Relaxed structures: P-3m1 TiTe2(0001) on I41/a NbO2(101)

8 cells of TiTe2(0001) on 1 of NbO2(101), with [5-4-10] along [1-1-1]; the film is strained by +4.5% and −1.3% in the plane and −1.4% along its normal. The learned potential PET-MAD placed the film on the substrate, for up to three pairs of terminations. DFT then relaxed up to 6 Å on each side of the interface, with the rest of the substrate held and the rest of the film rigid, and the same atoms of each slab alone.

The interface (80 Nb, 160 O, 32 Te and 16 Ti atoms), relaxed in r2SCAN+rVV10:
288
Lattice="10.1292 0 0 0.8843 10.0905 0 0 0 53.76" pbc="T T F"
O 0.945 3.192 7.208
O 6.449 8.143 7.195
O 0.707 0.341 7.894
O 8.221 3.201 7.907
O 6.202 5.37 7.908
O 3.575 8.197 7.899
Nb 9.631 1.875 8.152
Nb 5.019 6.898 8.162
Nb 7.592 9.232 8.18
Nb 2.046 4.196 8.286
O 8.15 0.494 8.375
O 3.502 5.513 8.438
O 5.434 2.696 8.692
O 0.814 7.722 8.703
Nb 2.175 8.957 8.942
Nb 6.799 3.905 8.978
O 5.3 0.012 9.13
O 2.734 2.771 9.329
O 0.689 5.025 9.321
O 8.258 7.812 9.287
Nb 4.08 1.415 9.62
Nb 9.589 6.466 9.678
O 10.158 2.322 9.976
O 5.5 7.425 9.992
O 2.607 0.036 10.077
O 8.084 5.115 10.114
Nb 8.606 1.06 10.496
Nb 4.17 5.978 10.531
O 7.345 2.478 10.643
O 5.445 4.578 10.668
O 2.685 7.568 10.699
Nb 6.912 8.744 10.668
O 0.847 9.588 10.694
Nb 1.379 3.599 10.877
O 4.713 1.985 11.36
O 2.693 4.846 11.536
O 10.166 7.028 11.464
O 8.248 9.829 11.565
Nb 3.315 0.556 11.927
Nb 8.628 5.79 11.963
O 7.304 7.232 12.043
Nb 1.504 8.328 11.986
O 1.918 2.036 12.124
O 9.994 4.245 12.13
O 5.497 9.2 12.109
Nb 6.033 3.199 12.288
O 9.201 1.437 12.532
O 4.568 6.529 12.53
O 7.375 4.428 12.893
O 2.743 9.465 12.921
Nb 0.404 2.698 13.249
O 6.58 1.626 13.404
O 4.508 3.902 13.392
O 1.836 6.772 13.441
O 10.12 8.787 13.433
Nb 5.82 7.66 13.531
Nb 7.889 0.067 13.588
Nb 3.074 5.314 13.613
O 3.705 1.07 14.01
O 9.217 6.12 13.995
O 7.258 8.969 14.159
O 1.722 3.896 14.252
Nb 5.049 2.305 14.604
O 0.944 1.349 14.809
O 9.223 3.36 14.815
O 6.584 6.261 14.759
O 4.504 8.53 14.774
Nb 10.45 7.254 14.932
Nb 7.875 4.716 14.985
Nb 3.074 9.978 14.964
O 8.46 0.784 15.379
O 3.8 5.794 15.498
O 1.748 8.569 15.514
O 6.332 3.488 15.634
Nb 2.473 4.385 16.049
Nb 7.802 9.646 16.028
Nb 5.226 7.109 16.081
O 5.57 0.912 16.198
O 3.719 2.924 16.203
O 1.044 5.833 16.239
O 9.092 8.101 16.254
Nb 9.743 1.967 16.408
O 2.941 0.376 16.761
O 8.418 5.394 16.854
O 0.958 3.202 17.003
O 6.459 8.243 17.018
Nb 6.903 4.206 17.424
Nb 2.474 9.048 17.399
Nb 9.857 6.703 17.482
O 0.154 0.371 17.621
O 8.212 2.647 17.609
O 5.557 5.575 17.579
O 3.711 7.591 17.572
Nb 4.259 1.575 17.763
O 2.804 4.898 18.091
O 8.302 9.935 18.119
O 5.606 2.808 18.377
O 0.975 7.845 18.405
Nb 8.764 1.077 18.734
O 4.812 0.005 18.888
O 2.74 2.281 18.876
O 10.197 5.152 18.925
O 8.351 7.167 18.917
Nb 4.051 6.039 19.015
Nb 1.305 3.694 19.097
Nb 7.005 8.537 19.072
O 7.448 4.499 19.479
O 2.821 9.54 19.494
O 5.49 7.348 19.643
O 10.082 2.276 19.736
Nb 3.281 0.685 20.088
O 4.816 4.641 20.243
O 7.454 1.74 20.299
O 2.735 6.909 20.258
O 10.188 9.819 20.293
Nb 8.682 5.633 20.416
Nb 1.305 8.357 20.448
Nb 6.106 3.096 20.469
O 7.576 9.254 20.863
O 2.031 4.173 20.983
O 10.108 6.948 20.998
O 4.563 1.868 21.118
Nb 0.705 2.764 21.533
Nb 6.033 8.026 21.512
Nb 3.457 5.489 21.565
O 1.951 1.303 21.687
O 9.404 4.213 21.723
O 7.324 6.481 21.738
O 4.685 9.382 21.682
Nb 7.974 0.347 21.892
O 2.057 8.846 22.245
O 6.649 3.773 22.338
O 9.318 1.582 22.487
O 4.691 6.623 22.502
Nb 5.134 2.585 22.909
Nb 0.705 7.428 22.884
Nb 8.088 5.082 22.966
O 6.443 1.026 23.093
O 3.788 3.955 23.063
O 1.942 5.97 23.056
O 9.399 8.841 23.105
Nb 3.375 10.045 23.247
O 1.035 3.277 23.576
O 6.533 8.314 23.604
O 3.837 1.187 23.862
O 9.335 6.224 23.889
Nb 7.88 9.547 24.218
O 0.971 0.661 24.36
O 8.428 3.531 24.409
O 6.582 5.546 24.401
O 3.927 8.475 24.372
Nb 2.282 4.419 24.499
Nb 9.666 2.074 24.582
Nb 5.236 6.916 24.556
O 5.68 2.879 24.963
O 1.052 7.92 24.978
O 3.721 5.728 25.127
O 8.314 0.655 25.22
Nb 2.396 9.155 25.573
O 3.047 3.021 25.727
O 0.966 5.289 25.742
O 5.685 0.119 25.783
O 8.42 8.198 25.778
Nb 6.913 4.013 25.9
Nb 9.666 6.737 25.932
Nb 4.337 1.476 25.953
O 5.808 7.634 26.347
O 0.262 2.553 26.467
O 8.34 5.328 26.482
O 2.794 0.247 26.602
Nb 9.065 1.144 27.017
Nb 1.689 3.868 27.049
Nb 4.264 6.405 26.996
O 7.636 2.592 27.207
O 5.555 4.86 27.222
O 2.917 7.762 27.166
O 1.066 9.773 27.172
Nb 7.09 8.817 27.377
O 10.417 7.226 27.729
O 4.881 2.153 27.822
O 2.922 5.002 27.986
O 8.434 10.052 27.971
Nb 3.365 0.965 28.393
Nb 6.319 3.462 28.45
Nb 9.066 5.807 28.368
O 2.02 2.334 28.548
O 10.303 4.35 28.54
O 7.631 7.22 28.589
O 5.559 9.496 28.577
Nb 1.606 8.424 28.731
O 9.438 1.647 29.05
O 4.776 6.717 29.078
O 7.582 4.591 29.433
O 2.908 9.698 29.432
Nb 6.126 7.947 29.713
O 10.206 9.05 29.825
O 6.665 1.904 29.86
O 4.82 3.885 29.93
O 2.135 6.905 29.878
Nb 7.954 0.478 30.041
Nb 0.524 2.821 29.977
Nb 3.535 5.326 29.984
O 3.927 1.282 30.396
O 1.965 4.156 30.529
O 9.479 6.274 30.467
O 7.438 9.156 30.661
Nb 10.78 7.558 31.148
O 1.195 1.556 31.271
O 9.43 3.547 31.251
O 6.697 6.549 31.29
O 4.762 8.66 31.278
Nb 5.239 2.365 31.351
Nb 7.965 5.137 31.442
Nb 2.647 0.001 31.484
O 8.712 0.952 31.849
O 4.054 6.006 31.805
O 6.625 3.705 31.962
O 1.964 8.842 32.033
Nb 2.565 4.68 32.333
Nb 8.099 9.72 32.407
O 3.815 3.227 32.598
O 9.354 8.23 32.646
O 1.326 6.16 32.728
O 6.018 1.058 32.904
Nb 5.342 7.245 32.916
Nb 9.962 2.192 32.988
O 1.151 3.471 33.219
O 6.669 8.479 33.221
O 8.578 5.577 33.516
O 3.047 0.53 33.593
Nb 4.489 1.839 33.847
Nb 10.042 6.836 33.819
O 8.48 2.848 33.916
Nb 7.059 4.202 33.905
O 5.916 5.791 33.93
O 3.864 7.885 33.892
O 0.418 0.743 33.989
Nb 2.469 9.245 33.95
O 5.485 3.204 34.639
O 0.938 8.173 34.615
Te 8.298 0.132 36.718
Te 3.674 5.174 36.717
Te 4.629 1.29 36.819
Te 0.931 2.651 36.773
Te 7.398 3.968 36.849
Te 10.092 6.356 36.78
Te 6.424 7.704 36.775
Te 2.792 9.014 36.871
Ti 6.819 1.763 38.443
Ti 2.185 6.793 38.425
Ti 0.287 0.575 38.475
Ti 3.074 3.07 38.454
Ti 9.582 4.255 38.508
Ti 5.795 5.621 38.473
Ti 8.563 8.132 38.453
Ti 4.974 9.303 38.541
Te 2.51 0.929 40.102
Te 5.274 3.436 40.072
Te 1.598 4.71 40.133
Te 8.019 5.974 40.087
Te 10.776 8.475 40.058
Te 8.939 2.18 40.157
Te 4.3 7.211 40.156
Te 7.118 9.758 40.157
Te 8.405 0.026 43.338
Te 4.718 1.288 43.338
Te 1.03 2.549 43.338
Te 7.471 3.81 43.338
Te 3.783 5.072 43.338
Te 10.224 6.333 43.338
Te 6.537 7.594 43.338
Te 2.849 8.856 43.338
Ti 0.43 0.43 45.016
Ti 6.872 1.691 45.016
Ti 3.184 2.952 45.016
Ti 9.625 4.214 45.016
Ti 5.937 5.475 45.016
Ti 2.249 6.736 45.016
Ti 8.69 7.998 45.016
Ti 5.003 9.259 45.016
Te 2.606 0.828 46.698
Te 9.047 2.089 46.698
Te 5.359 3.351 46.698
Te 1.671 4.612 46.698
Te 8.112 5.873 46.698
Te 4.425 7.135 46.698
Te 0.737 8.396 46.698
Te 7.178 9.657 46.698

The slab of I41/a NbO2(101) alone (80 Nb and 160 O atoms), relaxed in r2SCAN+rVV10:
240
Lattice="10.1292 0 0 0.8843 10.0905 0 0 0 40.96" pbc="T T F"
O 0.945 3.192 6.7
O 6.449 8.143 6.686
O 0.707 0.341 7.386
O 8.221 3.201 7.399
O 6.202 5.37 7.4
O 3.575 8.197 7.39
Nb 9.631 1.875 7.643
Nb 5.019 6.898 7.653
Nb 7.592 9.232 7.671
Nb 2.046 4.196 7.778
O 8.15 0.494 7.867
O 3.502 5.513 7.93
O 5.434 2.696 8.184
O 0.814 7.722 8.194
Nb 2.175 8.957 8.434
Nb 6.799 3.905 8.47
O 5.3 0.012 8.622
O 2.734 2.771 8.821
O 0.689 5.025 8.813
O 8.258 7.812 8.779
Nb 4.08 1.415 9.111
Nb 9.589 6.466 9.169
O 10.158 2.322 9.467
O 5.5 7.425 9.483
O 2.607 0.036 9.568
O 8.084 5.115 9.605
Nb 8.606 1.06 9.987
Nb 4.17 5.978 10.023
O 7.345 2.478 10.134
O 5.445 4.578 10.159
O 2.685 7.568 10.19
Nb 6.912 8.744 10.159
O 0.847 9.588 10.185
Nb 1.379 3.599 10.369
O 4.713 1.985 10.851
O 2.693 4.846 11.027
O 10.166 7.028 10.955
O 8.248 9.829 11.057
Nb 3.315 0.556 11.418
Nb 8.628 5.79 11.454
O 7.304 7.232 11.535
Nb 1.504 8.328 11.478
O 1.918 2.036 11.615
O 9.994 4.245 11.621
O 5.497 9.2 11.6
Nb 6.033 3.199 11.779
O 9.201 1.437 12.023
O 4.568 6.529 12.021
O 7.375 4.428 12.385
O 2.743 9.465 12.413
Nb 0.404 2.698 12.741
O 6.58 1.626 12.895
O 4.508 3.902 12.883
O 1.836 6.772 12.932
O 10.12 8.787 12.925
Nb 5.82 7.66 13.022
Nb 7.889 0.067 13.08
Nb 3.074 5.314 13.105
O 3.705 1.07 13.501
O 9.217 6.12 13.486
O 1.722 3.896 13.743
O 7.258 8.969 13.65
Nb 5.049 2.305 14.096
O 0.944 1.349 14.301
O 9.223 3.36 14.306
O 6.584 6.261 14.25
O 4.504 8.53 14.265
Nb 10.45 7.254 14.423
Nb 7.875 4.716 14.476
Nb 3.074 9.978 14.455
O 8.46 0.784 14.87
O 3.8 5.794 14.99
O 1.748 8.569 15.005
O 6.332 3.488 15.125
Nb 2.473 4.385 15.54
Nb 7.802 9.646 15.519
Nb 5.226 7.109 15.572
O 5.57 0.912 15.689
O 3.719 2.924 15.695
O 1.044 5.833 15.73
O 9.092 8.101 15.745
Nb 9.743 1.967 15.9
O 2.941 0.376 16.252
O 8.418 5.394 16.345
O 0.958 3.202 16.494
O 6.459 8.243 16.509
Nb 6.903 4.206 16.916
Nb 2.474 9.048 16.891
Nb 9.857 6.703 16.973
O 0.154 0.371 17.112
O 8.212 2.647 17.1
O 5.557 5.575 17.071
O 3.711 7.591 17.063
Nb 4.259 1.575 17.255
O 2.804 4.898 17.583
O 8.302 9.935 17.611
O 5.606 2.808 17.869
O 0.975 7.845 17.897
Nb 8.764 1.077 18.225
O 4.812 0.005 18.379
O 2.74 2.281 18.368
O 10.197 5.152 18.416
O 8.351 7.167 18.409
Nb 4.051 6.039 18.506
Nb 1.305 3.694 18.589
Nb 7.005 8.537 18.564
O 7.448 4.499 18.971
O 2.821 9.54 18.986
O 5.49 7.348 19.134
O 10.082 2.276 19.227
Nb 3.281 0.685 19.58
O 4.816 4.641 19.734
O 2.735 6.909 19.749
O 7.454 1.74 19.79
O 10.188 9.819 19.785
Nb 8.682 5.633 19.907
Nb 1.305 8.357 19.939
Nb 6.106 3.096 19.96
O 7.576 9.254 20.354
O 2.031 4.173 20.474
O 10.108 6.948 20.49
O 4.563 1.868 20.609
Nb 0.705 2.764 21.024
Nb 6.033 8.026 21.003
Nb 3.457 5.489 21.056
O 1.951 1.303 21.179
O 9.404 4.213 21.214
O 7.324 6.481 21.229
O 4.685 9.382 21.174
Nb 7.974 0.347 21.384
O 2.057 8.846 21.736
O 6.649 3.773 21.829
O 9.318 1.582 21.978
O 4.691 6.623 21.993
Nb 5.134 2.585 22.4
Nb 0.705 7.428 22.375
Nb 8.088 5.082 22.457
O 1.942 5.97 22.547
O 6.443 1.026 22.584
O 3.788 3.955 22.555
O 9.399 8.841 22.596
Nb 3.375 10.045 22.739
O 1.035 3.277 23.067
O 6.533 8.314 23.095
O 3.837 1.187 23.353
O 9.335 6.224 23.381
Nb 7.88 9.547 23.709
O 0.971 0.661 23.852
O 8.428 3.531 23.901
O 6.582 5.546 23.893
O 3.927 8.475 23.863
Nb 2.282 4.419 23.991
Nb 5.236 6.916 24.048
Nb 9.666 2.074 24.073
O 5.68 2.879 24.455
O 1.052 7.92 24.47
O 3.721 5.728 24.619
O 8.314 0.655 24.712
Nb 2.396 9.155 25.064
O 3.047 3.021 25.218
O 0.966 5.289 25.234
O 5.685 0.119 25.274
O 8.42 8.198 25.269
Nb 4.337 1.476 25.445
Nb 6.913 4.013 25.392
Nb 9.666 6.737 25.424
O 5.808 7.634 25.838
O 0.262 2.553 25.958
O 8.34 5.328 25.974
O 2.794 0.247 26.094
Nb 9.065 1.144 26.509
Nb 1.689 3.868 26.54
Nb 4.264 6.405 26.487
O 7.636 2.592 26.698
O 5.555 4.86 26.714
O 2.917 7.762 26.658
O 1.066 9.773 26.663
Nb 7.09 8.817 26.868
O 10.417 7.226 27.221
O 4.881 2.153 27.314
O 2.922 5.002 27.477
O 8.434 10.052 27.462
Nb 3.365 0.965 27.884
Nb 6.319 3.462 27.941
Nb 9.066 5.807 27.859
O 2.02 2.334 28.039
O 10.303 4.35 28.032
O 7.631 7.22 28.08
O 5.559 9.496 28.069
Nb 1.606 8.424 28.223
O 9.45 1.657 28.53
O 4.75 6.745 28.567
O 7.59 4.592 28.935
O 2.929 9.69 28.896
Nb 6.122 7.937 29.213
O 6.649 1.894 29.408
O 4.806 3.939 29.409
O 2.049 6.973 29.401
O 10.304 9.005 29.388
Nb 7.993 0.478 29.502
Nb 0.526 2.823 29.483
Nb 3.498 5.375 29.474
O 3.892 1.314 29.928
O 9.475 6.303 29.863
O 1.978 4.138 29.996
O 7.463 9.162 30.097
O 1.164 1.538 30.776
Nb 5.215 2.445 30.805
O 9.449 3.581 30.779
O 6.719 6.562 30.819
O 4.796 8.624 30.826
Nb 8.056 5.177 30.933
Nb 10.665 7.469 30.866
Nb 3.498 10.068 30.949
O 8.7 0.998 31.337
O 4.041 6.037 31.302
O 6.652 3.778 31.442
O 1.987 8.781 31.453
Nb 2.56 4.67 31.801
Nb 8.091 9.733 31.835
O 3.879 3.35 32.234
O 1.342 6.099 32.242
O 5.995 1.07 32.252
O 9.398 8.384 32.275
Nb 5.354 7.247 32.421
Nb 9.968 2.153 32.52
O 1.18 3.406 32.738
O 6.702 8.463 32.742
O 3.116 0.52 33.027
O 8.563 5.548 33.099
Nb 4.548 1.861 33.269
Nb 7.039 4.163 33.319
Nb 10.033 6.86 33.303
Nb 2.478 9.209 33.308
O 8.531 2.868 33.505
O 5.893 5.728 33.454
O 3.932 7.92 33.492
O 0.426 0.704 33.562
O 5.735 2.939 34.3
O 1.098 7.956 34.267

The strained slab of P-3m1 TiTe2(0001) alone (32 Te and 16 Ti atoms), relaxed in r2SCAN+rVV10:
48
Lattice="10.1292 0 0 0.8843 10.0905 0 0 0 23.04" pbc="T T F"
Te 8.216 0.208 6.549
Te 4.529 1.47 6.549
Te 0.84 2.731 6.549
Te 7.282 3.993 6.549
Te 3.594 5.254 6.549
Te 10.035 6.515 6.549
Te 6.347 7.776 6.549
Te 2.659 9.038 6.549
Ti 0.255 0.608 8.232
Ti 6.695 1.867 8.232
Ti 3.009 3.13 8.232
Ti 9.449 4.391 8.232
Ti 5.763 5.652 8.232
Ti 2.073 6.913 8.232
Ti 8.515 8.176 8.232
Ti 4.826 9.435 8.233
Te 2.419 1.008 9.895
Te 8.861 2.269 9.895
Te 5.173 3.531 9.895
Te 1.485 4.792 9.895
Te 7.926 6.053 9.895
Te 4.238 7.315 9.895
Te 10.68 8.576 9.895
Te 6.992 9.838 9.895
Te 8.306 0.126 13.061
Te 4.618 1.388 13.061
Te 0.93 2.649 13.061
Te 7.371 3.91 13.061
Te 3.683 5.172 13.061
Te 10.125 6.433 13.061
Te 6.437 7.694 13.061
Te 2.749 8.956 13.061
Ti 0.331 0.53 14.739
Ti 6.772 1.791 14.739
Ti 3.084 3.052 14.739
Ti 9.525 4.314 14.739
Ti 5.837 5.575 14.739
Ti 2.149 6.836 14.739
Ti 8.591 8.098 14.739
Ti 4.903 9.359 14.739
Te 2.506 0.928 16.421
Te 8.947 2.189 16.421
Te 5.259 3.451 16.421
Te 1.571 4.712 16.421
Te 8.013 5.973 16.421
Te 4.325 7.234 16.421
Te 10.766 8.496 16.421
Te 7.078 9.757 16.421
